Relaxed surfaces of Ag6YF12 (R-3)

Miller indices refer to the conventional cell with roughly a = 10.7 Å, c = 9.5 Å. A slab's termination, or an adsorbate's site, needn't be the most stable one. Unless it was free, the lattice is the bulk crystal's, which may come from another functional.

A (11-20) slab (12 Ag, 24 F and 2 Y atoms, net moment 6 μB), relaxed in r2SCAN with the first 18 atoms held:
38
Lattice="6.7422 0 0 -2.3733 8.3235 0 0 0 25.2707" pbc="T T F"
F 2.055 0.243 10.691
Ag 3.538 1.899 10.954
F 4.432 4.07 11.118
F 6.039 1.691 11.208
F 0.914 5.916 11.277
Ag -0.143 3.831 11.547
F 4.089 7.149 11.849
F 1.818 3.266 12.344
Ag 3.127 5.219 12.451
Ag 0.056 7.266 12.82
F 3.737 0.895 12.926
F -0.907 5.336 13.422
Ag 5.699 0.33 13.723
F 2.269 6.569 13.994
F -0.483 2.471 14.063
F 1.124 0.092 14.153
Ag 2.018 2.263 14.317
F 3.501 3.919 14.579
F 0.553 1.378 8.447
F 2.326 5.185 8.371
Ag 1.483 3.238 8.566
Ag 4.384 4.694 8.689
F -1.659 6.74 8.72
F 3.558 2.668 8.814
F -0.294 4.329 8.884
Ag 0.677 6.687 9.097
F 2.3 8.175 9.42
Y 6.695 0.021 10.012
Y -1.139 4.141 15.258
F 0.883 4.31 15.85
Ag 2.505 5.798 16.173
F 3.477 8.156 16.387
F 1.998 1.494 16.457
F 4.841 5.746 16.551
Ag -1.202 7.792 16.582
Ag 4.072 0.924 16.704
F 5.003 2.784 16.823
F 0.857 7.3 16.9

A (01-12) slab (18 Ag, 36 F and 3 Y atoms, net moment 9 μB), relaxed in r2SCAN with the first 21 atoms held:
57
Lattice="6.7422 0 0 0 10.34 0 0 0 28.4379" pbc="T T F"
Ag 4.725 4.267 11.956
Ag 3.204 0.903 12.32
F 0.703 1.157 12.528
F 4.642 6.397 12.464
F 6.462 8.542 13.045
Ag 2.429 7.57 13.161
F 3.005 2.876 13.324
Ag 1.043 3.673 13.888
F 4.688 0.641 13.976
F 5.618 4.103 14.127
Y 0 0 14.219
F 1.124 6.237 14.311
Ag 5.699 6.667 14.549
F 2.055 9.699 14.462
F 3.737 7.464 15.114
Ag 4.313 2.77 15.277
F 0.28 1.798 15.393
F 6.039 9.183 15.91
F 2.1 3.943 15.973
Ag 3.538 9.437 16.118
Ag 2.018 6.073 16.482
F 4.134 4.144 7.873
F 1.911 6.289 8.301
Ag 4.01 6.083 8.557
F 0.987 3.23 9.034
Ag 3.368 2.526 9.064
F 3.936 8.004 9.407
F 5.878 6.021 9.554
Ag 1.967 8.898 9.88
F 2.362 0.832 10.004
Y 1.064 5.165 9.981
F 6.631 9.537 10.125
Ag 0.14 1.504 10.294
F 3.095 4.65 10.515
F 4.902 2.321 10.901
Ag 5.427 8.047 11.147
F 1.396 6.988 11.167
F 0.367 4.166 11.763
F 3.366 9.115 11.972
F 3.376 1.225 16.465
F 6.376 6.174 16.675
Ag 1.315 2.293 17.291
F 5.346 3.352 17.27
F 1.84 8.019 17.537
F 3.647 5.69 17.923
Ag 6.602 8.836 18.144
F 0.111 0.803 18.313
F 4.38 9.508 18.434
Y 5.679 5.175 18.457
Ag 4.775 1.442 18.558
F 0.864 4.319 18.884
F 2.806 2.336 19.031
F 5.755 7.11 19.404
Ag 3.374 7.814 19.374
Ag 2.732 4.257 19.881
F 4.831 4.051 20.137
F 2.608 6.196 20.565

A (0001) slab (24 Ag, 48 F and 4 Y atoms, net moment 12 μB), relaxed in r2SCAN:
76
Lattice="10.34 0 0 5.17 8.9547 0 0 0 27.0404" pbc="T T F"
F 9.796 1.833 7.693
F 14.195 7.567 7.693
F 7.029 8.51 7.693
Ag 9.361 3.803 8.44
F 11.438 4.35 8.39
F 8.388 5.829 8.39
Ag 12.706 6.205 8.44
F 11.194 7.731 8.39
Ag 8.953 7.901 8.44
Y 0 0 8.706
F 4.267 1.012 8.829
F 7.33 3.189 8.829
F 3.913 4.753 8.829
Ag 6.555 1.001 9.033
Ag 2.759 2.777 9.033
Ag 6.196 5.177 9.033
F 8.566 0.309 9.972
F 1.154 1.382 9.972
F 5.79 7.264 9.972
F 9.372 4.358 10.761
F 12.22 5.937 10.761
F 9.428 7.614 10.761
F 6.304 1.273 11.527
F 3.121 2.859 11.527
F 6.086 4.823 11.527
Ag 4.201 0.705 11.799
Ag 7.629 3.285 11.799
Ag 3.681 4.964 11.799
Y 10.34 5.97 11.867
Ag 11.393 2.2 12.12
Ag 6.549 6.943 12.12
Ag 13.078 8.767 12.12
F 9.245 1.952 12.457
F 14.367 7.03 12.457
F 7.408 8.927 12.457
F 11.321 4.412 13.025
F 8.501 5.899 13.025
F 11.199 7.598 13.025
F 4.311 1.357 14.015
F 7.009 3.055 14.015
F 4.189 4.543 14.015
F 8.102 0.027 14.583
F 1.143 1.924 14.583
F 6.265 7.003 14.583
Ag 2.432 0.188 14.92
Ag 8.961 2.012 14.92
Ag 4.117 6.755 14.92
Y 5.17 2.985 15.174
Ag 11.829 3.991 15.242
Ag 7.881 5.67 15.242
Ag 11.309 8.249 15.242
F 9.424 4.132 15.513
F 12.389 6.096 15.513
F 9.206 7.682 15.513
F 6.082 1.34 16.279
F 3.29 3.018 16.279
F 6.138 4.597 16.279
F 9.72 1.691 17.069
F 14.356 7.573 17.069
F 6.944 8.646 17.069
Ag 9.314 3.778 18.007
Ag 12.751 6.177 18.007
Ag 8.955 7.954 18.007
F 11.597 4.202 18.211
F 8.18 5.765 18.211
F 11.243 7.942 18.211
Y 0 0 18.334
Ag 6.557 1.054 18.601
Ag 2.804 2.75 18.601
Ag 6.149 5.151 18.601
F 4.316 1.224 18.65
F 7.122 3.126 18.65
F 4.072 4.605 18.65
F 8.481 0.445 19.347
F 1.315 1.388 19.347
F 5.714 7.122 19.347

A (10-11) slab (12 Ag, 24 F and 2 Y atoms, net moment 6 μB), relaxed in r2SCAN:
38
Lattice="6.7422 0 0 -1.1866 6.6369 0 0 0 27.0723" pbc="T T F"
F 5.498 3.204 7.646
Ag 0.843 2.771 7.867
F 2.787 1.72 8.101
F -0.165 6.093 8.336
Ag 1.889 6.328 8.611
F 5.017 0.268 9.097
F 2.227 4.328 9.155
Ag 4.344 2.816 9.296
F 0.279 2.004 10.156
Y -1.133 6.497 10.268
F 5.259 4.365 10.552
F 0.85 6.144 11.023
F 3.438 2.304 11.119
Ag 1.359 3.64 11.247
F 5.926 0.002 12.241
Ag 3.525 0.447 12.51
F 2.584 4.701 12.828
F -0.088 3.282 12.945
Ag 4.6 3.977 12.861
F 4.457 1.937 14.127
F 1.785 0.519 14.244
Ag 6.511 1.243 14.212
Ag 0.844 4.772 14.562
F 5.185 5.217 14.832
Ag 3.01 1.58 15.826
F 0.931 2.915 15.953
F 2.332 5.712 16.049
F 5.852 0.854 16.52
Y 4.315 5.359 16.805
F 4.09 3.215 16.916
Ag 0.025 2.403 17.777
F 2.142 0.891 17.917
F -0.648 4.951 17.976
Ag 1.294 5.528 18.461
F 3.347 5.764 18.737
F 1.582 3.499 18.971
Ag 3.526 2.448 19.205
F 5.613 2.015 19.426

A (10-11) slab (18 Ag, 36 F and 3 Y atoms, net moment 9 μB), relaxed in r2SCAN:
57
Lattice="6.7422 0 0 -1.1866 6.6369 0 0 0 33.5561" pbc="T T F"
F 5.458 3.254 7.636
Ag 0.805 2.844 7.866
F 2.757 1.812 8.128
F -0.206 6.185 8.31
Ag 1.851 6.405 8.593
F 4.971 0.346 9.121
F 2.176 4.406 9.162
Ag 4.313 2.91 9.309
F 0.27 2.079 10.149
Y -1.16 6.577 10.255
F 5.292 4.437 10.525
F 0.845 6.275 10.985
F 3.485 2.451 11.209
Ag 1.292 3.747 11.252
F 5.925 0.101 12.233
Ag 3.503 0.501 12.48
Ag 4.523 3.965 12.845
F 2.541 4.777 12.838
F -0.137 3.425 12.96
Ag -0.179 1.209 14.192
F 4.404 1.824 14.184
F 1.812 0.261 14.301
Ag 0.818 4.725 14.737
F 5.061 5.079 14.724
F 0.959 2.765 15.691
Ag 3.116 1.414 15.894
F 2.32 5.586 16.189
F 5.839 0.719 16.54
Y 4.369 5.219 16.778
F 4.086 3.082 17.016
F -0.324 4.853 17.367
Ag 0.066 2.388 17.662
F 2.224 1.036 17.865
F 3.677 5.36 18.832
Ag 1.178 5.714 18.819
F 1.37 3.54 19.255
F 5.521 1.978 19.372
Ag 3.361 2.592 19.364
F 3.32 0.377 20.596
F -0.545 5.662 20.718
Ag 4.215 6.474 20.711
Ag -0.321 3.301 21.077
F 4 3.701 21.323
Ag 1.89 0.054 22.304
F 6.439 1.35 22.347
F 1.151 4.163 22.571
F 3.445 6.001 23.031
Y 3.155 3.861 23.301
F 2.912 1.723 23.407
Ag 5.612 0.891 24.247
F 4.954 3.456 24.435
F -0.181 6.033 24.394
Ag 0.144 4.034 24.963
F 2.202 4.254 25.247
F 0.425 1.99 25.428
Ag 2.377 0.957 25.691
F 4.466 0.548 25.921

A (3-1-21) slab (24 Ag, 48 F and 4 Y atoms, net moment 12 μB), relaxed in r2SCAN:
76
Lattice="6.7422 0 0 3.1822 13.5133 0 0 0 28.2852" pbc="T T F"
F 6.523 0.455 7.726
Ag 1.846 0.838 7.902
F 3.733 1.713 8.08
F 6.232 3.623 8.17
F 8.754 11.086 8.866
Y 5.577 1.799 9.117
Ag 6.988 5.316 9.169
F 2.368 4.739 9.268
Ag 4.082 10.827 9.262
F 5.28 12.882 9.755
F 5.193 6.213 9.872
F 6.04 10.08 9.853
Ag 3.159 6.693 9.983
F 7.815 7.137 9.951
F 0.798 1.955 10.115
Ag 7.488 11.673 10.384
F 5.286 0.126 10.533
F 3.724 8.683 10.725
F 4.808 3.001 10.793
Ag 2.408 3.275 10.896
Ag 6.214 8.301 11.117
F 3.381 11.513 11.622
Ag 4.362 13.451 11.573
F 3.324 5.154 11.994
F 7.844 9.736 12.022
Ag 5.451 4.714 12.15
F 6.578 12.296 12.241
F 2.507 1.609 12.312
Y 3.134 9.614 12.646
F 7.439 4.042 12.714
F 6.361 6.751 12.658
Ag 4.51 0.739 12.851
F 5.249 9.441 13.117
F 6.756 0.44 13.27
Ag 1.893 5.795 13.562
F 2.881 7.76 13.681
F 5.008 2.735 13.79
Ag 6.692 10.94 14.041
Ag 0.86 2.352 14.244
F 2.543 10.557 14.496
F 4.671 5.531 14.604
Ag 5.658 7.497 14.723
F 7.537 12.851 15.015
F 2.303 3.851 15.168
Ag 3.041 12.552 15.434
Y 4.418 3.677 15.639
F 7.932 6.541 15.627
F 6.854 9.249 15.571
F 0.973 0.996 16.044
F 5.045 11.683 15.973
Ag 2.1 8.578 16.136
F 6.45 3.556 16.263
F 4.227 8.137 16.292
F 4.17 1.779 16.663
Ag 6.372 13.354 16.712
Ag 1.337 4.99 17.168
Ag 5.143 10.017 17.389
F 2.743 10.291 17.492
F 3.827 4.609 17.561
F 9.007 13.166 17.752
Ag 6.805 1.619 17.901
F 6.753 11.337 18.171
F 6.479 6.155 18.334
Ag 4.392 6.599 18.302
F 1.511 3.212 18.432
F 2.359 7.079 18.414
F 2.271 0.41 18.53
Ag 3.469 2.464 19.023
F 5.183 8.553 19.017
Ag 7.306 7.976 19.116
Y 8.717 11.493 19.168
F 5.54 2.206 19.419
F 8.061 9.668 20.115
F 3.818 11.579 20.205
Ag 5.705 12.454 20.383
F 7.77 12.837 20.559

A (4-3-11) slab (30 Ag, 60 F and 5 Y atoms, net moment 15 μB), relaxed in r2SCAN with the first 41 atoms held:
95
Lattice="8.6552 0 0 -0.6301 13.9602 0 0 0 29.0358" pbc="T T F"
Ag 7.032 4.628 12.008
Y 4.328 1.915 12.117
Ag 0.993 13.162 12.226
F 5.065 11.721 12.452
F 0.22 3.337 12.699
F 0.164 6.331 12.826
Ag 6.78 10.146 12.789
Ag 4.493 7.063 13.046
F 6.146 2.541 13.113
F 2.901 8.637 13.066
F 2.178 11.512 13.166
F 3.998 0.255 13.469
F 0.03 9.226 13.522
F 3.275 3.13 13.568
Ag 1.683 4.704 13.589
Ag 8.051 1.621 13.845
F 6.013 5.436 13.809
F 5.957 8.429 13.936
F 1.111 0.046 14.182
Ag 4.554 12.565 14.409
Y 1.849 9.852 14.518
Ag 7.799 7.139 14.627
F 3.216 5.698 14.854
F 6.396 11.275 15.1
F 6.97 0.308 15.227
Ag 4.932 4.123 15.191
Ag 2.644 1.04 15.447
F 1.053 2.614 15.468
F 3.667 10.478 15.514
F 0.33 5.489 15.567
F 6.837 3.203 15.923
F 1.519 8.192 15.87
F 0.796 11.067 15.969
Ag 7.86 12.641 15.99
Ag 5.572 9.559 16.246
F 3.534 13.373 16.21
F 4.108 2.407 16.337
F 7.288 7.983 16.583
Ag 2.705 6.542 16.81
Y 0 3.829 16.919
Ag 5.95 1.116 17.028
F 1.335 10.22 7.888
Ag 2.83 8.739 8.097
F 4.723 7.701 8.292
F 7.78 6.761 8.614
F 7.1 9.973 8.73
F 2.237 6.524 8.804
Ag 0.551 5.373 9.22
Ag 0.232 10.817 9.542
Y 6.384 8.114 9.58
F 2.016 3.936 9.719
Ag 3.885 5.365 9.852
F 7.927 3.863 10.031
F 2.179 9.06 10.348
Ag 0.799 2.342 10.537
F 1.771 11.966 10.471
F 5.431 0.639 10.78
F 5.806 6.398 10.847
F 8.046 8.557 10.943
F 4.795 3.706 10.976
F 5.209 9.235 11.03
Ag 6.258 13.105 11.02
F 2.536 1.226 11.089
Ag 3.476 10.638 11.211
F 7.737 11.529 11.236
F 8.571 0.594 11.426
Ag 1.213 7.6 11.5
F 2.814 6.175 11.878
F 0.884 13.529 17.157
Ag 2.484 12.104 17.536
F 4.412 5.15 17.609
F 4.615 8.175 17.8
Ag 0.222 9.066 17.825
F 1.792 4.518 17.947
Ag 6.095 6.599 18.016
F 7.144 10.47 18.006
F 8.188 2.038 18.06
F 4.307 11.147 18.093
F 6.546 13.306 18.189
F 7.552 5.105 18.256
Ag 3.529 3.402 18.499
F 1.927 7.738 18.565
F 1.519 10.644 18.688
F 5.056 1.881 19.004
Ag 0.443 0.379 19.184
F 2.312 1.808 19.317
Ag 3.466 8.887 19.494
Y 5.969 11.59 19.455
Ag 3.777 0.371 19.816
F 1.46 13.18 20.232
F 5.253 9.731 20.306
F 4.573 12.943 20.421
F 7.629 12.003 20.743
Ag 0.867 10.965 20.939
F 2.362 9.484 21.147

A (21-31) slab (24 Ag, 48 F and 4 Y atoms, net moment 11.9 μB), relaxed in r2SCAN with the first 38 atoms held:
76
Lattice="6.7422 0 0 -3.1822 13.5133 0 0 0 29.075" pbc="T T F"
F 3.455 2.201 11.815
F 0.28 3.559 11.872
F 3.005 5.883 12.076
F -0.063 0.434 12.374
F 3.241 9.309 12.446
F 0.483 7.774 12.523
Ag 4.313 4.038 12.724
Ag 4.725 7.679 12.837
Ag 4.512 0.378 12.863
Y 1.187 9.779 12.945
Ag 1.043 5.667 13.028
Ag -2.351 11.879 13.053
Ag 1.242 2.006 13.166
F -0.868 10.249 13.445
F 1.89 11.784 13.368
F -1.124 5.611 13.516
F 2.551 0.161 13.815
F 5.276 2.486 14.019
F 2.1 3.844 14.076
F 4.642 8.024 14.999
F 1.467 9.382 15.056
F -2.551 11.707 15.26
F 0.868 1.619 15.63
F 1.124 6.257 15.559
F 4.852 0.084 15.707
Ag -1.242 9.861 15.909
Ag -1.043 6.201 16.047
Ag -0.831 13.502 16.022
Y 5.556 2.089 16.13
Ag 2.018 4.189 16.238
Ag 2.23 11.49 16.212
Ag 2.429 7.829 16.351
F 3.501 2.559 16.629
F -0.483 4.093 16.552
F 0.063 11.434 16.701
F 3.737 5.984 16.999
F -0.28 8.309 17.203
F 3.287 9.667 17.26
F -0.806 5.562 8.412
F 1.991 3.764 9.08
F 6.105 2.028 9.161
F 2.17 7.914 9.258
F -0.974 9.677 9.265
F 1.97 0.219 9.363
Ag 3.457 2.008 9.548
Y -0.06 4.105 9.697
Ag 3.264 5.944 9.702
Ag 0.053 7.841 9.766
Ag 6.669 0.083 9.898
Ag -0.185 11.765 9.897
Ag 3.527 9.593 9.985
F 1.401 13.377 10.238
F 4.534 4.136 10.265
F 0.764 5.957 10.545
F 4.87 7.45 10.647
F -2.61 11.698 10.726
F 1.218 10.279 10.819
F 2.61 0.169 18.349
F 5.524 1.588 18.256
F 1.872 4.418 18.428
F -0.764 5.911 18.53
F 2.208 7.732 18.81
F 2.159 12.004 18.837
Ag 3.215 2.275 19.09
Ag 0.185 0.103 19.178
Ag 0.073 11.785 19.177
Ag -0.053 4.027 19.309
Ag 3.478 5.924 19.373
Y 0.06 7.763 19.378
Ag 3.286 9.859 19.527
F -1.97 11.649 19.712
F 0.974 2.191 19.81
F 4.572 3.954 19.817
F 0.637 9.84 19.914
F 4.751 8.104 19.995
F 0.806 6.306 20.663

A (02-21) slab (18 Ag, 36 F and 3 Y atoms, net moment 9 μB), relaxed in r2SCAN with the first 23 atoms held:
57
Lattice="8.6552 0 0 -2.4789 8.2927 0 0 0 28.4208" pbc="T T F"
Ag 3.724 0.22 11.908
F 5.847 7.095 11.943
F 4.657 4.42 12.436
Ag 0.604 3.004 12.471
F 2.96 7.102 12.686
F 5.38 1.64 13.173
Ag -1.623 5.788 13.32
F 2.509 2.335 13.438
Ag 6.972 0.127 13.609
F 0.164 7.655 13.61
F -0.22 1.693 14.065
Y 4.328 3.223 14.21
F 0.22 4.753 14.355
Ag 1.683 6.319 14.812
F 6.013 7.084 14.811
F 6.146 4.111 14.983
Ag 1.623 0.658 15.1
F 3.275 4.807 15.248
F 3.216 7.637 15.735
Ag -0.604 3.443 15.95
F 3.998 2.026 15.985
Ag 4.932 6.227 16.513
F 0.33 7.644 16.478
F 3.594 1.531 7.796
Ag 5.16 0.254 8.382
F 0.739 1.722 8.846
F 4.536 7.696 9.089
Ag 2.631 2.703 9.227
F -1.139 6.858 9.361
F 4.279 4.063 9.666
F 2.018 6.732 9.766
Y 0.087 0.114 10.149
Ag 0.288 5.563 10.196
F 4.667 1.362 10.412
F 1.629 3.949 10.705
Ag 5.96 3.046 10.791
Ag 3.656 5.799 10.974
F 1.821 0.919 11.19
F 7.592 1.603 11.265
F -1.131 4.485 11.484
F 1.131 1.962 16.937
F 1.064 4.843 17.155
F 6.834 5.527 17.231
Ag 4.999 0.647 17.447
Ag 2.695 3.4 17.63
F 7.026 2.497 17.716
F 3.988 5.084 18.008
Ag 8.368 0.884 18.224
Y -0.087 6.332 18.272
F 4.158 8.007 18.655
F 4.376 2.383 18.755
F -1.34 7.881 19.06
Ag 6.024 3.744 19.193
F 1.64 7.043 19.332
F -0.739 4.724 19.574
Ag 3.495 6.193 20.039
F 5.061 4.915 20.625

A (10-10) slab (24 Ag, 48 F and 4 Y atoms, net moment 12 μB), relaxed in r2SCAN with the first 32 atoms held:
76
Lattice="9.4004 0 0 0 10.34 0 0 0 28.7549" pbc="T T F"
F 3.737 3.943 11.841
F 5.663 6.237 11.933
Ag 3.326 6.073 12.15
Ag 0.192 7.94 12.542
F 7.437 8.542 12.587
F 2.53 8.046 12.793
Y 6.267 0 12.885
F 0.604 2.294 12.977
F 5.097 1.798 13.183
Ag 2.941 2.4 13.228
Ag 9.208 4.267 13.62
F 6.871 4.103 13.837
F 8.797 6.397 13.929
Ag 6.459 6.667 13.962
F 1.963 4.529 14.164
F 5.097 9.183 14.293
F 4.303 6.327 14.461
F 7.437 0.641 14.591
Ag 2.941 8.843 14.792
F 0.604 9.113 14.826
F 2.53 1.067 14.918
Ag 0.192 0.903 15.135
Ag 6.459 2.77 15.527
F 4.303 3.372 15.572
F 8.797 2.876 15.778
Y 3.133 5.17 15.87
F 6.871 7.464 15.962
F 1.963 6.968 16.168
Ag 9.208 7.57 16.213
Ag 6.075 9.437 16.605
F 3.737 9.273 16.822
F 5.663 1.227 16.914
F 5.299 6.798 7.889
F 3.746 4.349 8.096
Ag 3.204 6.618 8.07
F 7.986 4.516 8.249
Ag 5.893 4.605 8.248
F 1.164 6.289 8.337
Ag 3.197 2.97 9.631
F 1.069 3.324 9.599
F 5.354 2.987 9.789
Y 9.329 5.239 9.763
F 8.031 6.926 10.089
Ag 5.925 7.431 10.075
F 3.674 7.61 10.092
F 2.548 1.318 10.886
Ag 0.16 1.417 10.922
Ag 2.964 9.529 10.907
F 0.84 9.452 11.055
F 5.085 9.671 11.158
F 8.244 4.124 11.299
F 1.183 5.895 11.441
F 7.454 1.22 11.566
Ag 6.118 3.599 11.78
Ag 3.282 1.571 16.975
F 1.946 3.95 17.189
F 8.218 9.615 17.314
F 1.156 1.046 17.456
F 4.316 5.839 17.597
F 8.56 6.058 17.7
Ag 9.24 3.753 17.833
Ag 6.436 5.981 17.848
F 6.852 3.852 17.869
F 5.726 7.9 18.663
Ag 3.475 8.079 18.68
F 1.37 8.584 18.666
F 4.047 2.183 18.965
Y 0.071 10.271 18.992
Ag 6.204 2.2 19.124
F 8.332 1.846 19.156
F 8.236 9.221 20.417
Ag 3.507 0.565 20.507
F 1.414 0.654 20.506
F 5.654 0.821 20.659
Ag 6.197 8.892 20.685
F 4.101 8.712 20.866

A (31-42) slab (30 Ag, 60 F and 5 Y atoms, net moment 15 μB), relaxed in r2SCAN:
95
Lattice="6.7422 0 0 -1.9956 19.5969 0 0 0 26.5647" pbc="T T F"
F 1.097 7.872 7.844
F 3.59 9.851 7.878
F 3.363 5.851 8.338
Ag 1.507 9.962 8.351
Ag 4.602 11.773 8.354
F 0.697 4.005 8.473
Ag 4.68 8.053 8.703
F 5.339 13.735 8.745
Y 1.288 6.004 8.847
F 2.096 12.053 8.774
F 0.137 0.055 8.981
F 3.321 2.321 9.001
F -0.522 10.099 8.995
F 1.573 18.523 9.185
Ag 4.661 4.224 9.343
F 5.94 6.286 9.431
Ag 4.613 0.681 9.614
Ag 1.21 2.149 9.602
F 4.594 16.563 9.884
Ag -0.805 18.284 10.148
F 5.758 2.373 10.211
Ag 2.442 16.75 10.299
Ag -1.335 14.621 10.616
F 1.766 6.275 10.838
F 2.795 14.582 10.841
F 4.229 11.925 10.892
Y 2.175 12.522 10.915
F 2.025 0.595 10.966
F 1.633 10.371 10.957
F 4.286 8.438 11.066
F 0.402 16.76 11.095
Ag -0.881 10.341 11.226
F 0.094 13.056 11.242
F 3.438 18.955 11.153
F 4.544 4.779 11.728
Ag 2.307 8.506 11.921
Ag 5.522 6.747 12.063
F 1.214 3.09 12.232
F 0.181 8.384 12.356
Ag 5.718 3.162 12.744
F -1.41 15.089 12.705
Ag 2.417 4.887 12.76
F -1.109 18.297 12.94
F 2.787 16.775 12.965
Ag 2.123 1.266 13.084
F 2.27 12.514 13.107
F 3.165 6.93 13.243
F -0.792 11.052 13.322
Y 3.56 18.789 13.282
F 0.103 5.469 13.458
Ag 0.25 16.716 13.48
F 6.328 1.207 13.6
F 1.487 19.282 13.625
Ag -0.044 13.095 13.805
Ag 3.398 14.82 13.821
F 3.783 2.893 13.86
F 2.192 9.598 14.209
F 1.159 14.892 14.333
Ag 3.594 11.235 14.501
Ag 0.067 9.476 14.643
F 4.572 13.203 14.837
F 2.279 4.926 15.323
Ag 3.254 7.641 15.338
F 3.682 18.623 15.412
F 1.972 1.222 15.469
F 4.829 9.544 15.498
F 0.741 7.611 15.607
F 0.348 17.387 15.599
F 6.321 3.4 15.723
Y 0.198 5.46 15.65
F 4.887 6.057 15.673
F 0.608 11.707 15.726
Ag 3.709 3.362 15.949
Ag -0.069 1.232 16.266
F 3.357 15.609 16.354
Ag 1.183 19.295 16.417
F 4.522 1.419 16.68
Ag 1.163 15.833 16.963
Ag 4.503 17.301 16.951
F 3.175 11.696 17.133
Ag 4.454 13.758 17.221
F -1.195 19.056 17.38
F 2.896 7.883 17.57
F -0.948 15.661 17.564
F 2.236 17.927 17.584
Y 1.085 11.979 17.718
F 3.777 4.247 17.819
F 0.277 5.929 17.79
Ag 4.435 9.929 17.861
F 1.676 13.977 18.092
Ag 4.514 6.209 18.211
Ag 0.867 8.02 18.214
F -0.989 12.131 18.227
F 5.525 8.131 18.687
F 1.277 10.11 18.72

A (4-1-32) slab (30 Ag, 60 F and 5 Y atoms, net moment 15 μB), relaxed in r2SCAN with the first 39 atoms held:
95
Lattice="6.7422 0 0 1.9956 19.5969 0 0 0 27.8335" pbc="T T F"
Y 1.996 14.141 11.721
F 5.451 16.833 11.949
F 3.886 7.052 12.042
Ag 6.386 6.741 12.147
Ag 7.496 10.238 12.122
F 2.551 0.05 12.44
F 4.05 14.009 12.394
F 3.245 3.701 12.579
F 1.716 12.195 12.629
Ag 5.412 3.272 12.818
Ag 6.508 18.747 12.82
F 3.462 9.824 13.009
F 1.933 18.318 13.059
F 0.632 2.372 13.197
F 1.128 8.01 13.244
Ag 4.425 11.781 13.516
Ag 5.534 15.278 13.49
F 8.034 14.967 13.596
F 6.469 5.186 13.689
Y 3.182 7.878 13.917
F 6.638 10.57 14.145
F 5.072 0.789 14.238
Ag 0.831 0.478 14.343
Ag 1.94 3.975 14.318
F 5.237 7.746 14.59
F 5.733 13.384 14.636
F 2.902 5.931 14.825
F 6.427 17.035 14.775
Ag 7.694 12.484 15.015
Ag 1.852 16.606 15.014
F 4.649 3.561 15.205
F 3.119 12.055 15.254
F 2.314 1.747 15.44
F 3.814 15.706 15.393
Ag 5.611 5.518 15.711
Ag 6.72 9.015 15.686
F 2.479 8.703 15.792
F 2.909 18.52 15.884
Y 4.369 1.615 16.113
F 8.661 19.065 7.932
Ag 1.914 0.223 7.985
F 3.873 0.945 8.088
F 7.434 16.232 8.29
F 6.467 2.541 8.471
Ag 2.813 16.591 8.546
F 4.672 15.23 9.188
Y 5.589 0.77 9.327
F 4.321 18.037 9.564
F 2.687 3.662 9.717
Ag 0.429 4.13 9.69
Ag 6.287 16.588 9.946
F 2.862 13.127 9.981
Ag 4.941 13.381 10.153
F 0.792 0.754 10.364
F 2.051 9.939 10.505
F 7.272 18.499 10.458
F 1.329 5.851 10.685
Ag 4.114 9.549 10.714
F 5.421 4.999 10.796
Ag 3.364 5.394 10.755
F 6.804 14.188 10.757
F 2.258 16.164 10.996
F 4.849 1.765 11.125
F 6.058 8.766 11.22
Ag 2.392 2.002 11.256
F 5.249 11.632 11.306
Ag 3.231 18.129 11.392
Ag 5.129 17.224 16.441
F 1.116 4.124 16.527
F 7.049 6.99 16.613
Ag 3.973 13.754 16.578
F 1.516 13.991 16.709
F 6.103 19.189 16.838
F 7.686 10.757 17.038
F 6.303 1.568 17.077
Ag 2.25 6.206 17.12
F 5.035 9.905 17.148
Ag 3 10.362 17.078
F 4.314 5.817 17.328
F 7.831 16.854 17.376
F 5.572 15.002 17.47
Ag 1.423 2.375 17.68
F 3.502 2.629 17.853
Ag 2.074 18.765 17.887
Ag 5.935 11.626 18.144
F 3.678 12.094 18.117
F 4.039 17.315 18.27
Y 7.517 14.986 18.506
F 1.692 0.526 18.646
Ag 5.547 18.761 19.288
F 6.639 13.215 19.362
F 7.668 19.12 19.544
F 2.492 14.811 19.745
Ag 4.45 15.533 19.848
F 6.441 16.288 19.901
